Relaxed point defects in Li3NbSe4 (Pna21)

Each is one defect in a periodic cell, named by the atoms that it adds and removes. Nearby atoms may have rearranged, and its site needn't be the most stable one. Unless it was free, the lattice is the bulk crystal's, which may come from another functional.

One Se vacancy (Li24Nb8Se31, charge +2), loosely relaxed in r2SCAN+rVV10:
63
Lattice="0 6.6252 -8.2363 0 -6.6252 -8.2363 -14.2672 0 0" pbc="T T T"
Nb -0.115 -0.184 -14.718
Se -8.163 1.466 -14.514
Se -13.896 1.463 -13.05
Se -1.955 -1.507 -12.687
Se -4.705 1.568 -12.697
Li -7.041 -0.032 -12.647
Li -9.281 2.607 -12.633
Li -4.475 -2.359 -12.361
Se -9.56 -1.308 -12.367
Li -12.096 -0.587 -12.326
Li -2.231 1.119 -12.344
Se -8.398 -4.573 -10.614
Se -6.042 -1.293 -10.582
Nb -8.325 -2.181 -10.491
Se -13.103 -2.023 -10.371
Nb -1.101 -1.17 -10.402
Se -8.281 2 -10.391
Nb -8.254 4.403 -10.36
Se -13.149 4.645 -10.346
Se -1.165 1.156 -9.99
Li -2.575 -4.849 -8.628
Li -4.86 -2.335 -8.624
Li -11.56 -1.019 -8.55
Se -5.073 -4.878 -8.493
Se -2.239 -2.174 -8.483
Li -7.054 0.271 -8.535
Li -4.423 4.27 -8.509
Se -13.482 -5.572 -8.395
Se -4.73 1.692 -8.36
Li -14.058 2.952 -8.37
Li -11.818 5.699 -8.435
Li -9.178 -4.11 -8.267
Se -9.141 -1.588 -8.31
Se -11.894 1.486 -8.282
Se -9.372 5.124 -8.345
Li -9.541 2.535 -8.171
Li -14.039 -3.018 -8.087
Li -7.032 6.402 -8.067
Li -2.579 0.385 -7.972
Se -2.217 5.757 -7.898
Nb -5.89 -4.19 -6.357
Se -5.756 -1.801 -6.25
Nb -12.973 0.715 -6.275
Se -8.076 1.524 -6.325
Se -0.987 1.552 -6.302
Nb -5.814 2.409 -6.326
Se -12.815 4.65 -6.251
Se -5.75 4.816 -6.306
Se -12.773 -1.714 -6.212
Li -9.621 2.733 -4.592
Li -2.618 0.331 -4.486
Se -11.945 1.558 -4.286
Se -4.77 1.688 -4.286
Li -14.174 3.124 -4.349
Li -0.056 -2.683 -4.239
Se -9.194 -1.511 -4.218
Li -7.071 0.257 -4.108
Li -4.802 -2.544 -3.934
Li -11.609 -0.951 -3.892
Se -2.358 -1.967 -3.294
Se -1.362 1.585 -2.688
Se -6.003 -1.308 -2.056
Nb -0.943 -0.604 -1.831

One Se vacancy (Li24Nb8Se31, charge +3, atomic moments summing to 0.6 μB), loosely relaxed in r2SCAN+rVV10:
63
Lattice="0 6.6252 -8.2363 0 -6.6252 -8.2363 -14.2672 0 0" pbc="T T T"
Nb -0.259 -0.413 -14.564
Se -8.116 1.481 -14.547
Se -13.837 1.318 -13.009
Se -2.021 -1.472 -12.763
Li -7.057 -0.078 -12.696
Se -4.762 1.616 -12.598
Li -9.207 2.593 -12.638
Se -9.509 -1.33 -12.412
Li -11.966 -0.623 -12.36
Li -2.316 1.247 -12.396
Li -4.568 -2.352 -12.342
Se -8.365 -4.558 -10.571
Se -6.04 -1.251 -10.575
Nb -8.307 -2.164 -10.488
Nb -1.042 -1.03 -10.513
Se -13.079 -1.972 -10.423
Nb -8.291 4.437 -10.36
Se -8.306 2.037 -10.344
Se -13.122 4.635 -10.301
Se -1.156 1.304 -10.082
Se -2.241 -2.077 -8.707
Li -4.885 -2.351 -8.645
Li -11.529 -1.003 -8.562
Li -2.418 -5.021 -8.455
Li -7.067 0.298 -8.537
Li -4.58 4.216 -8.531
Li -11.888 5.943 -8.459
Se -4.911 -4.904 -8.431
Se -9.462 5.203 -8.388
Se -9.129 -1.547 -8.316
Se -4.74 1.667 -8.328
Li -14.092 2.952 -8.286
Se -13.841 -5.448 -8.154
Li -9.178 -4.058 -8.246
Li -14.088 -2.826 -8.154
Se -11.901 1.491 -8.244
Li -9.543 2.61 -8.115
Li -7.053 6.45 -8.091
Li -2.543 0.462 -8.033
Se -2.178 5.35 -7.959
Nb -5.838 -4.188 -6.345
Se -5.74 -1.799 -6.273
Nb -12.958 0.684 -6.251
Se -8.076 1.519 -6.299
Se -0.979 1.526 -6.262
Nb -5.813 2.395 -6.292
Se -12.778 4.61 -6.294
Se -5.785 4.802 -6.309
Se -12.742 -1.751 -6.221
Li -2.626 0.412 -4.552
Li -9.581 2.712 -4.554
Li -14.211 -2.757 -4.278
Se -9.171 -1.524 -4.257
Se -11.918 1.531 -4.268
Li -14.12 3.056 -4.323
Se -4.761 1.714 -4.232
Li -7.08 0.291 -4.062
Li -4.901 -2.495 -3.926
Li -11.565 -0.979 -3.892
Se -2.32 -2.003 -3.549
Se -1.221 1.446 -2.532
Se -6.034 -1.26 -2.047
Nb -1.015 -0.863 -1.89

One interstitial Se atom (Li24Nb8Se33, charge -2), relaxed in r2SCAN+rVV10:
65
Lattice="0 6.6252 -8.2363 0 -6.6252 -8.2363 -14.2672 0 0" pbc="T T T"
Li -6.674 0.01 -16.32
Se -13.065 -1.433 -14.595
Se -4.47 -0.181 -14.561
Nb -13.072 0.967 -14.554
Se -7.95 1.504 -14.499
Li -2.789 0.651 -12.78
Li -4.846 -2.19 -12.705
Li -9.509 2.372 -12.635
Se -12.006 1.667 -12.515
Se -9.507 -1.593 -12.448
Li -0.091 3.083 -12.354
Li -11.911 -0.906 -12.329
Li -6.852 0.369 -12.328
Se -2.263 -1.915 -12.21
Se -4.823 2.082 -12.181
Se -8.362 -4.754 -10.547
Nb -8.362 -2.359 -10.494
Se -6.112 -1.389 -10.526
Se -1.262 1.449 -10.49
Se -13.144 4.713 -10.486
Se -13.156 -1.897 -10.366
Nb -1.143 -0.943 -10.351
Nb -8.343 4.292 -10.351
Se -8.379 1.889 -10.337
Se -4.901 -4.536 -8.659
Li -11.73 -0.821 -8.555
Se -2.235 4.73 -8.622
Li -11.879 5.806 -8.589
Li -4.591 -2.109 -8.539
Li -0.036 -3.393 -8.378
Se -9.379 -1.764 -8.402
Se -4.927 1.668 -8.373
Li -14.21 3.32 -8.405
Se -9.502 5.035 -8.395
Se -11.981 -4.895 -8.319
Se -2.113 -1.557 -8.251
Se -11.947 1.736 -8.322
Li -9.436 -4.336 -8.217
Li -7.047 -0.379 -8.18
Li -2.482 1.004 -8.214
Li -2.819 -5.935 -8.092
Li -9.474 2.449 -8.052
Li -4.777 4.36 -8.143
Se -1.064 -4.787 -6.31
Nb -5.604 -4.33 -6.296
Se -5.716 -1.806 -6.28
Se -12.944 -1.402 -6.326
Nb -13.005 0.989 -6.297
Se -8.303 1.007 -6.304
Se -0.994 1.911 -6.281
Nb -6.096 2.107 -6.318
Se -6.74 4.363 -6.324
Li -9.501 2.45 -4.562
Li -2.51 0.986 -4.373
Se -2.108 -1.572 -4.343
Li -7.028 -0.196 -4.281
Se -9.345 -1.697 -4.196
Se -11.956 1.691 -4.248
Se -4.931 1.707 -4.247
Li -11.739 -0.871 -4.088
Li -4.599 -2.108 -4.03
Li -0.033 3.083 -3.96
Nb -1.127 -0.949 -2.257
Se -1.251 1.45 -2.102
Se -6.087 -1.388 -2.032

One interstitial Se atom (Li24Nb8Se33, charge -1, atomic moments summing to 0.7 μB), relaxed in r2SCAN+rVV10:
65
Lattice="0 6.6252 -8.2363 0 -6.6252 -8.2363 -14.2672 0 0" pbc="T T T"
Se -4.525 0.101 -15.063
Nb -13.06 0.947 -14.738
Se -8.057 1.452 -14.413
Li -2.822 0.673 -13.026
Se -11.979 1.692 -12.723
Li -11.838 -0.874 -12.484
Li -9.52 2.416 -12.493
Li -0.022 3.128 -12.549
Se -2.4 -1.865 -12.41
Se -9.404 -1.533 -12.266
Li -7.083 0.167 -12.205
Se -4.941 1.877 -12.136
Li -4.739 -2.835 -11.809
Se -1.287 1.459 -10.707
Se -13.211 -1.879 -10.597
Nb -1.198 -0.926 -10.557
Se -13.136 4.713 -10.581
Se -8.403 -4.72 -10.32
Nb -8.356 -2.322 -10.254
Se -6.111 -1.371 -10.222
Se -8.391 1.834 -10.197
Nb -8.345 4.234 -10.148
Li -11.788 -0.866 -8.722
Se -2.25 4.779 -8.723
Li -11.705 5.713 -8.688
Li -0.016 -3.411 -8.597
Se -12.004 -4.961 -8.536
Se -4.864 -4.318 -8.542
Se -12.003 1.695 -8.518
Li -14.199 3.387 -8.495
Li -6.777 -6.289 -8.403
Li -2.587 -5.814 -8.398
Se -2.066 -1.52 -8.41
Li -2.425 1.052 -8.407
Li -4.537 -1.834 -8.191
Se -9.421 -1.665 -8.206
Li -7.142 -0.153 -8.067
Se -4.888 1.639 -8.142
Li -4.795 4.269 -8.083
Se -9.336 4.954 -8.1
Li -9.589 -4.234 -8.032
Li -9.598 2.368 -7.941
Se -1.046 -4.786 -6.495
Nb -13.026 0.987 -6.466
Se -1.014 1.93 -6.451
Se -13.028 5.171 -6.484
Se -12.975 -1.402 -6.448
Nb -5.777 -4.302 -6.144
Se -5.901 -1.819 -6.112
Se -8.233 1.239 -6.101
Nb -5.94 2.095 -6.013
Se -6.144 4.426 -5.739
Li -2.437 0.858 -4.615
Se -2.123 -1.696 -4.463
Se -11.963 1.743 -4.449
Li -9.517 2.526 -4.344
Li -0.063 3.208 -4.269
Li -11.798 -0.816 -4.206
Li -7.123 -0.33 -4.182
Se -4.869 1.281 -4.02
Li -4.593 -2.236 -3.929
Se -9.422 -1.663 -3.935
Nb -1.13 -0.989 -2.4
Se -1.224 1.423 -2.343
Se -6.081 -1.5 -1.941

One interstitial Nb atom (Li24Nb9Se32, charge +5), loosely relaxed in r2SCAN+rVV10:
65
Lattice="0 6.6252 -8.2363 0 -6.6252 -8.2363 -14.2672 0 0" pbc="T T T"
Se -13.203 -1.255 -14.546
Nb -13.191 1.097 -14.539
Li -2.657 0.853 -12.694
Se -11.935 2.044 -12.655
Se -2.176 -1.691 -12.554
Li -6.896 -0.432 -12.642
Se -5.168 1.618 -12.549
Se -9.386 -1.323 -12.344
Li -11.919 -0.954 -12.341
Li -0.276 3.286 -12.27
Li -4.535 -2.477 -12.186
Li -9.518 1.345 -12.122
Nb -1.198 -0.934 -10.505
Se -1.275 1.475 -10.506
Nb -8.399 4.329 -10.483
Se -13.216 -1.927 -10.432
Se -13.219 4.722 -10.422
Nb -8.404 -2.312 -10.346
Se -6.169 -1.428 -10.334
Se -8.211 2.017 -10.097
Li -11.817 -0.685 -8.798
Li -9.502 -5.271 -8.679
Li -0.275 -3.349 -8.579
Li -0.098 3.075 -8.609
Li -4.541 4.156 -8.642
Li -4.67 -2.491 -8.516
Se -2.291 -1.675 -8.499
Se -9.388 5.289 -8.476
Li -11.918 5.683 -8.511
Se -11.888 1.847 -8.355
Se -5.187 -5.004 -8.275
Li -6.945 0.125 -8.293
Se -4.82 1.635 -8.319
Se -2.181 4.946 -8.301
Li -2.669 -5.763 -8.164
Se -11.924 -4.584 -8.176
Se -9.55 -1.792 -8.187
Li -2.424 0.855 -8.219
Li -6.899 6.194 -8.17
Li -9.525 2.718 -7.956
Se -8.669 -4.779 -6.278
Se -1.132 -4.6 -6.309
Nb -6.202 -4.149 -6.288
Nb -10.672 -3.102 -6.29
Se -5.907 -1.795 -6.286
Se -12.685 -1.457 -6.31
Nb -12.869 1.05 -6.329
Se -8.115 1.38 -6.304
Se -0.89 1.76 -6.32
Nb -5.871 2.386 -6.3
Se -5.767 4.804 -6.292
Li -9.507 2.752 -4.673
Se -9.581 -1.777 -4.395
Li -2.427 0.853 -4.418
Li -6.959 0.146 -4.296
Se -4.821 1.632 -4.282
Se -11.875 1.878 -4.324
Li -4.67 -2.493 -4.057
Se -2.292 -1.675 -4.122
Li -0.093 3.074 -4.032
Li -11.842 -0.644 -3.827
Se -8.252 2.002 -2.516
Se -6.172 -1.397 -2.257
Nb -1.206 -0.922 -2.114
Se -1.294 1.486 -2.116

One interstitial Nb atom (Li24Nb9Se32, charge +4, atomic moments summing to 0.9 μB), relaxed in r2SCAN+rVV10:
65
Lattice="0 6.6252 -8.2363 0 -6.6252 -8.2363 -14.2672 0 0" pbc="T T T"
Se -13.17 -1.237 -14.542
Nb -13.174 1.122 -14.54
Li -2.65 0.882 -12.707
Se -2.184 -1.671 -12.574
Li -6.935 -0.428 -12.618
Se -5.172 1.608 -12.553
Se -11.936 1.999 -12.596
Se -9.426 -1.309 -12.3
Li -11.931 -0.88 -12.32
Li -0.265 3.303 -12.271
Li -4.563 -2.45 -12.186
Li -9.511 1.371 -12.115
Nb -1.214 -0.922 -10.519
Se -1.288 1.488 -10.503
Nb -8.398 4.32 -10.504
Se -13.232 -1.899 -10.435
Se -13.234 4.747 -10.419
Nb -8.401 -2.314 -10.324
Se -6.154 -1.411 -10.338
Se -8.209 2.001 -10.088
Li -11.714 -0.761 -8.775
Li -9.492 -5.257 -8.692
Li -0.265 -3.327 -8.575
Li -0.081 3.091 -8.575
Li -4.571 4.185 -8.644
Li -4.705 -2.5 -8.531
Se -2.318 -1.678 -8.523
Se -9.433 5.301 -8.521
Li -11.932 5.756 -8.529
Se -11.88 1.806 -8.356
Se -5.19 -5.018 -8.275
Li -6.984 0.105 -8.295
Se -4.831 1.655 -8.322
Se -2.19 4.964 -8.282
Li -2.662 -5.735 -8.151
Se -11.92 -4.63 -8.237
Se -9.437 -1.796 -8.161
Li -2.441 0.859 -8.217
Li -6.94 6.182 -8.186
Li -9.524 2.743 -7.975
Se -8.659 -4.888 -6.285
Se -1.12 -4.561 -6.311
Nb -6.213 -4.159 -6.291
Nb -10.74 -3.249 -6.296
Se -5.884 -1.808 -6.29
Se -12.681 -1.49 -6.311
Nb -12.862 1.018 -6.327
Se -8.12 1.428 -6.304
Se -0.888 1.745 -6.319
Nb -5.875 2.408 -6.3
Se -5.771 4.826 -6.29
Li -9.508 2.776 -4.651
Se -9.456 -1.79 -4.424
Li -2.443 0.859 -4.417
Li -6.996 0.121 -4.294
Se -4.833 1.649 -4.28
Se -11.866 1.836 -4.317
Se -2.319 -1.677 -4.099
Li -0.076 3.086 -4.056
Li -4.707 -2.496 -4.047
Li -11.727 -0.726 -3.845
Se -8.247 1.993 -2.522
Se -6.157 -1.385 -2.254
Nb -1.221 -0.912 -2.102
Se -1.305 1.497 -2.118

Se in place of one Li atom (Li23Nb8Se33, charge +1), loosely relaxed in r2SCAN+rVV10:
64
Lattice="0 6.6252 -8.2363 0 -6.6252 -8.2363 -14.2672 0 0" pbc="T T T"
Se -12.736 -1.137 -14.838
Nb -12.777 1.209 -14.591
Se -8.223 1.112 -14.48
Li -2.466 0.991 -12.8
Se -2.265 -1.601 -12.651
Li -9.492 2.355 -12.659
Li -11.783 -0.929 -12.415
Li -7.161 -0.343 -12.359
Se -4.942 1.41 -12.359
Se -11.983 1.694 -12.404
Se -9.409 -1.876 -12.299
Li -4.617 -2.543 -12.142
Se -13.302 -1.908 -10.555
Nb -1.281 -0.917 -10.589
Se -1.202 1.48 -10.526
Se -8.433 1.713 -10.368
Nb -8.322 4.129 -10.322
Nb -8.493 -2.653 -10.217
Se -6.241 -1.74 -10.234
Li -11.413 6.047 -8.902
Li -12.281 -0.489 -8.797
Se -9.791 -1.064 -8.675
Se -2.379 -1.654 -8.573
Li -6.985 0.286 -8.58
Se -11.551 -4.492 -8.4
Li -4.744 -2.635 -8.355
Se -2.18 4.974 -8.368
Li -0.071 -2.883 -8.275
Se -12.071 1.959 -8.267
Li -14.225 3.504 -8.299
Li -4.655 4.262 -8.341
Se -9.3 4.842 -8.262
Li -2.401 -5.729 -8.183
Se -4.875 -5.187 -8.206
Li -2.372 0.91 -8.247
Se -4.778 1.662 -8.244
Li -9.569 2.306 -8.071
Se -9.6 -3.216 -7.668
Se -0.811 -4.663 -6.419
Se -13.055 -1.335 -6.438
Nb -13.107 1.072 -6.29
Se -8.091 1.223 -6.31
Se -1.097 1.977 -6.284
Nb -5.981 -4.533 -6.172
Se -6.083 -2.136 -6.182
Nb -5.883 2.265 -6.192
Se -5.929 4.659 -6.102
Li -2.51 0.739 -4.529
Li -9.522 2.238 -4.453
Li -0.003 -3.3 -4.182
Se -2.269 -1.802 -4.188
Li -11.813 -0.904 -4.203
Se -12.051 1.684 -4.233
Se -9.413 -1.72 -4.077
Li -7.12 -0.066 -4.106
Se -4.879 1.515 -4.148
Li -4.715 -2.643 -3.975
Li -0.179 3.05 -4.031
Se -13.172 -1.763 -2.215
Nb -1.203 -0.949 -2.205
Se -1.337 1.444 -2.237
Se -8.435 1.569 -2.242
Se -6.067 -1.589 -2.106
Li -7.23 0.089 -0.304

Se in place of one Li atom (Li23Nb8Se33, charge +3), loosely relaxed in r2SCAN+rVV10:
64
Lattice="0 6.6252 -8.2363 0 -6.6252 -8.2363 -14.2672 0 0" pbc="T T T"
Nb -13.132 1.03 -14.473
Se -13.139 -1.323 -14.371
Se -8.557 1.515 -14.308
Li -2.512 0.834 -12.61
Se -5.016 1.557 -12.568
Se -11.786 1.92 -12.479
Li -4.665 -2.291 -12.397
Se -2.187 -1.714 -12.436
Se -9.294 -1.622 -12.371
Li -11.7 -0.969 -12.218
Li -7.192 0.027 -12.198
Se -1.144 1.453 -10.474
Nb -8.416 4.215 -10.496
Nb -8.25 -2.482 -10.392
Se -13.161 -1.937 -10.392
Se -6.041 -1.465 -10.358
Nb -1.142 -0.962 -10.422
Se -8.519 1.881 -10.426
Se -13.214 4.708 -10.306
Li -11.706 -0.917 -8.582
Li -4.593 4.26 -8.566
Li -4.605 -2.499 -8.524
Li -0.061 3.081 -8.472
Se -9.394 5.085 -8.486
Li -9.551 -4.589 -8.449
Se -2.213 -1.641 -8.378
Se -4.888 1.702 -8.437
Li -11.886 5.671 -8.386
Li -7.036 6.31 -8.391
Se -5.145 -5.022 -8.26
Se -12.097 -4.938 -8.285
Li -0.031 -3.157 -8.251
Se -9.34 -1.885 -8.322
Li -6.997 -0.086 -8.291
Se -11.949 1.653 -8.341
Li -2.468 0.92 -8.221
Se -2.195 4.968 -8.225
Li -2.602 -5.722 -8.131
Li -9.564 2.506 -8.06
Nb -5.9 2.418 -6.391
Se -5.989 4.832 -6.378
Nb -6.143 -4.211 -6.251
Nb -12.948 0.92 -6.301
Se -8.086 1.306 -6.319
Se -0.949 1.756 -6.291
Se -1.085 -4.68 -6.234
Se -5.878 -1.861 -6.227
Se -12.854 -1.543 -6.234
Se -10.392 -3.382 -5.753
Li -9.481 2.445 -4.521
Se -9.514 -1.561 -4.387
Li -2.398 0.831 -4.375
Se -4.749 1.766 -4.39
Se -11.92 1.765 -4.314
Li -6.833 0.283 -4.154
Li -0.107 -3.198 -4.121
Se -2.253 -1.698 -4.077
Li -0.042 3.096 -4.054
Li -4.606 -2.567 -4.017
Li -11.929 -0.742 -3.843
Se -6.156 -1.546 -2.281
Se -8.238 1.739 -2.328
Se -1.257 1.461 -2.081
Nb -1.2 -0.938 -2.045

Se in place of one Li atom (Li23Nb8Se33, charge -1), loosely relaxed in r2SCAN+rVV10:
64
Lattice="0 6.6252 -8.2363 0 -6.6252 -8.2363 -14.2672 0 0" pbc="T T T"
Se -8.089 1.411 -14.642
Se -12.94 -1.404 -14.519
Nb -12.95 0.994 -14.478
Se -10.894 1.734 -13.171
Li -2.368 0.903 -12.681
Se -4.83 1.577 -12.59
Se -9.351 -1.674 -12.525
Se -2.184 -1.69 -12.452
Li -4.66 -2.352 -12.376
Li -7.273 0.339 -12.322
Li -11.709 -0.735 -12.211
Se -12.901 1.555 -11.881
Nb -8.31 -2.342 -10.482
Se -6.068 -1.381 -10.494
Nb -8.291 4.217 -10.5
Se -8.355 -4.742 -10.43
Se -13.191 -1.924 -10.371
Nb -1.185 -0.975 -10.392
Se -8.351 1.826 -10.367
Se -13.221 4.794 -10.397
Se -1.357 1.417 -10.295
Li -4.703 -2.457 -8.635
Li -4.609 4.109 -8.606
Se -4.846 -5.014 -8.46
Se -9.373 -1.564 -8.473
Li -11.797 -0.84 -8.536
Li -7.156 0.117 -8.484
Se -9.363 5.032 -8.498
Li -11.764 5.823 -8.541
Se -12.014 -4.923 -8.381
Li -14.251 -3.425 -8.396
Se -2.251 -1.795 -8.406
Se -4.811 1.555 -8.311
Se -2.208 4.988 -8.297
Li -9.605 -4.113 -8.162
Se -11.969 1.735 -8.216
Li -9.506 2.499 -8.163
Li -14.196 3.48 -8.171
Li -2.43 -5.671 -8.102
Li -2.431 0.725 -8.019
Nb -5.868 -4.311 -6.399
Se -5.861 -1.907 -6.379
Se -5.855 4.725 -6.392
Se -0.996 -4.654 -6.295
Se -12.934 -1.463 -6.276
Se -8.141 1.413 -6.299
Nb -5.883 2.34 -6.311
Nb -13.027 0.943 -6.221
Se -1.019 1.88 -6.227
Li -0.067 -2.966 -4.476
Li -9.564 2.407 -4.43
Se -9.247 -1.645 -4.29
Li -2.467 0.933 -4.332
Se -11.991 1.654 -4.18
Se -4.87 1.692 -4.234
Li -4.706 -2.49 -4.135
Se -2.302 -1.628 -4.134
Li -7.136 0.069 -4.141
Li -14.255 3.211 -4.087
Li -11.647 -0.928 -4.021
Se -6.019 -1.476 -2.219
Nb -1.198 -0.924 -2.115
Se -1.209 1.479 -2.133
Li -7.074 -0.014 -0.199

Se in place of one Li atom (Li23Nb8Se33, charge -3), loosely relaxed in r2SCAN+rVV10:
64
Lattice="0 6.6252 -8.2363 0 -6.6252 -8.2363 -14.2672 0 0" pbc="T T T"
Nb -13.316 0.744 -14.5
Se -8.124 1.136 -14.534
Li -2.408 0.91 -12.656
Se -2.178 -1.672 -12.568
Li -11.814 -1.161 -12.487
Se -4.844 1.468 -12.492
Se -12.551 1.289 -12.369
Se -10.296 3.258 -12.42
Li -4.663 -2.226 -12.3
Se -9.409 -1.793 -12.269
Li -7.365 0.248 -12.163
Nb -8.62 4.207 -10.807
Se -13.204 -2.032 -10.468
Nb -1.18 -1.047 -10.479
Se -6.078 -1.461 -10.325
Se -1.279 1.34 -10.338
Se -8.03 1.837 -10.301
Nb -8.362 -2.321 -10.16
Se -8.386 -4.661 -9.932
Li -4.67 4.136 -8.757
Li -11.776 -0.904 -8.662
Se -9.573 4.917 -8.681
Li -11.839 5.94 -8.688
Li -4.772 -2.681 -8.555
Se -2.308 -1.885 -8.536
Se -2.202 4.833 -8.479
Se -4.88 -5.207 -8.423
Li -14.175 -3.443 -8.366
Li -7.097 0.29 -8.423
Se -12.02 1.645 -8.392
Li -9.527 2.414 -8.37
Li -14.194 3.317 -8.427
Li -7.232 6.34 -8.418
Li -2.485 -5.861 -8.279
Se -4.739 1.593 -8.318
Se -9.357 -1.384 -8.169
Li -2.435 0.646 -8.153
Se -11.874 -4.836 -7.924
Li -9.794 -3.522 -6.645
Se -13.041 4.965 -6.484
Se -1.23 -4.732 -6.42
Se -5.992 -2.142 -6.357
Se -13.028 -1.498 -6.426
Nb -13.07 0.904 -6.366
Se -8.029 1.834 -6.377
Se -1.081 1.798 -6.361
Se -5.637 4.846 -6.424
Nb -5.922 -4.54 -6.336
Nb -5.75 2.467 -6.317
Li -14.239 -3.105 -4.575
Li -14.224 3.344 -4.465
Li -2.476 0.839 -4.45
Se -12.051 1.663 -4.36
Se -2.323 -1.74 -4.297
Li -11.331 -1.104 -4.338
Se -4.755 1.828 -4.192
Li -4.823 -2.578 -4.098
Se -8.961 -0.433 -4.124
Li -9.439 2.167 -4.102
Li -6.823 0.56 -3.391
Se -13.209 -1.881 -2.357
Se -6.173 -1.577 -2.269
Nb -1.201 -1.031 -2.285
Se -1.205 1.37 -2.236

Se in place of one Li atom (Li23Nb8Se33, charge +2, atomic moments summing to 0.7 μB), loosely relaxed in r2SCAN+rVV10:
64
Lattice="0 6.6252 -8.2363 0 -6.6252 -8.2363 -14.2672 0 0" pbc="T T T"
Nb -13.07 1.035 -14.473
Se -8.24 1.309 -14.507
Se -13.092 -1.32 -14.373
Li -2.445 0.825 -12.648
Se -4.888 1.53 -12.542
Li -4.665 -2.343 -12.395
Se -2.188 -1.715 -12.407
Se -9.31 -1.627 -12.414
Se -11.853 1.852 -12.371
Li -7.177 0.083 -12.284
Li -11.693 -0.93 -12.17
Se -1.187 1.468 -10.459
Nb -8.272 -2.461 -10.423
Se -6.05 -1.477 -10.397
Nb -1.16 -0.941 -10.391
Se -8.456 1.834 -10.359
Nb -8.4 4.174 -10.43
Se -13.17 -1.881 -10.347
Se -13.232 4.722 -10.335
Li -4.599 4.202 -8.614
Li -4.633 -2.491 -8.542
Li -11.727 -0.906 -8.461
Li -0.079 3.103 -8.515
Se -4.94 -5.048 -8.368
Li -9.53 -4.449 -8.358
Se -9.34 -1.837 -8.36
Se -2.234 -1.637 -8.361
Se -4.914 1.639 -8.443
Se -12.007 1.671 -8.358
Se -9.363 5 -8.411
Li -11.862 5.672 -8.414
Li -7.027 6.43 -8.388
Se -12.063 -4.974 -8.307
Li -7.065 -0.151 -8.28
Se -2.208 4.984 -8.255
Li 0 -3.139 -8.239
Li -2.488 0.919 -8.187
Li -2.488 -5.707 -8.122
Li -9.59 2.433 -8.063
Nb -5.91 2.379 -6.398
Se -5.928 4.784 -6.41
Nb -5.955 -4.338 -6.315
Se -5.932 -1.949 -6.279
Nb -13.053 1.008 -6.31
Se -8.119 1.31 -6.293
Se -1.031 1.914 -6.309
Se -1.028 -4.666 -6.241
Se -13.038 -1.404 -6.229
Se -10.282 -3.521 -5.457
Li -9.541 2.442 -4.503
Li -2.386 0.854 -4.409
Se -4.768 1.707 -4.396
Se -11.996 1.814 -4.306
Li -0.101 -3.135 -4.19
Se -9.637 -1.571 -4.244
Li -6.902 0.266 -4.157
Li -4.663 -2.562 -4.072
Se -2.288 -1.681 -4.093
Li -0.053 3.181 -4.06
Li -12.065 -0.68 -3.914
Se -6.16 -1.529 -2.284
Se -8.303 1.749 -2.299
Nb -1.218 -0.927 -2.074
Se -1.23 1.471 -2.112

Se in place of one Li atom (Li23Nb8Se33, charge -2, atomic moments summing to 0.8 μB), loosely relaxed in r2SCAN+rVV10:
64
Lattice="0 6.6252 -8.2363 0 -6.6252 -8.2363 -14.2672 0 0" pbc="T T T"
Se -8.124 1.143 -14.559
Nb -13.119 0.845 -14.464
Li -2.431 0.898 -12.669
Se -2.212 -1.674 -12.548
Se -4.873 1.487 -12.493
Se -9.349 -1.845 -12.396
Li -11.727 -1.076 -12.401
Se -12.137 1.446 -12.375
Li -4.682 -2.314 -12.335
Li -7.349 0.183 -12.223
Nb -8.566 4.15 -10.679
Se -13.211 -1.973 -10.476
Nb -1.198 -1.026 -10.47
Se -13.211 4.766 -10.483
Se -6.085 -1.484 -10.377
Se -1.226 1.369 -10.396
Se -8.333 1.732 -10.378
Nb -8.347 -2.401 -10.282
Se -8.332 -4.764 -10.137
Li -4.66 4.135 -8.688
Li -4.746 -2.673 -8.577
Li -11.816 -0.89 -8.619
Se -9.473 4.874 -8.569
Li -11.769 5.91 -8.635
Se -2.298 -1.819 -8.491
Li -7.173 0.181 -8.458
Se -4.856 -5.219 -8.391
Li -14.169 -3.426 -8.378
Se -4.828 1.579 -8.391
Se -12.029 1.665 -8.368
Li -14.207 3.362 -8.368
Se -2.216 4.888 -8.4
Li -7.163 6.413 -8.422
Se -9.389 -1.49 -8.306
Li -2.427 -5.795 -8.159
Li -2.463 0.736 -8.203
Li -9.547 2.373 -8.248
Se -11.826 -4.823 -8.056
Li -9.769 -3.603 -6.824
Se -5.989 -2.114 -6.377
Se -13.099 -1.459 -6.383
Nb -13.105 0.941 -6.355
Se -1.1 1.87 -6.378
Se -5.762 4.762 -6.411
Se -12.941 5.054 -6.411
Se -1.077 -4.702 -6.313
Nb -5.93 -4.512 -6.338
Se -8.06 1.611 -6.315
Nb -5.799 2.376 -6.342
Li -14.235 3.421 -4.458
Li -14.223 -3.169 -4.41
Li -2.403 0.85 -4.445
Se -10.285 -3.072 -4.321
Se -12.098 1.695 -4.327
Se -4.738 1.733 -4.256
Se -2.307 -1.722 -4.22
Li -11.677 -0.938 -4.172
Li -9.529 2.201 -4.197
Li -4.776 -2.568 -4.141
Se -9.143 -0.649 -4.105
Li -6.843 0.425 -3.618
Se -6.185 -1.655 -2.268
Nb -1.213 -0.989 -2.207
Se -1.216 1.407 -2.182
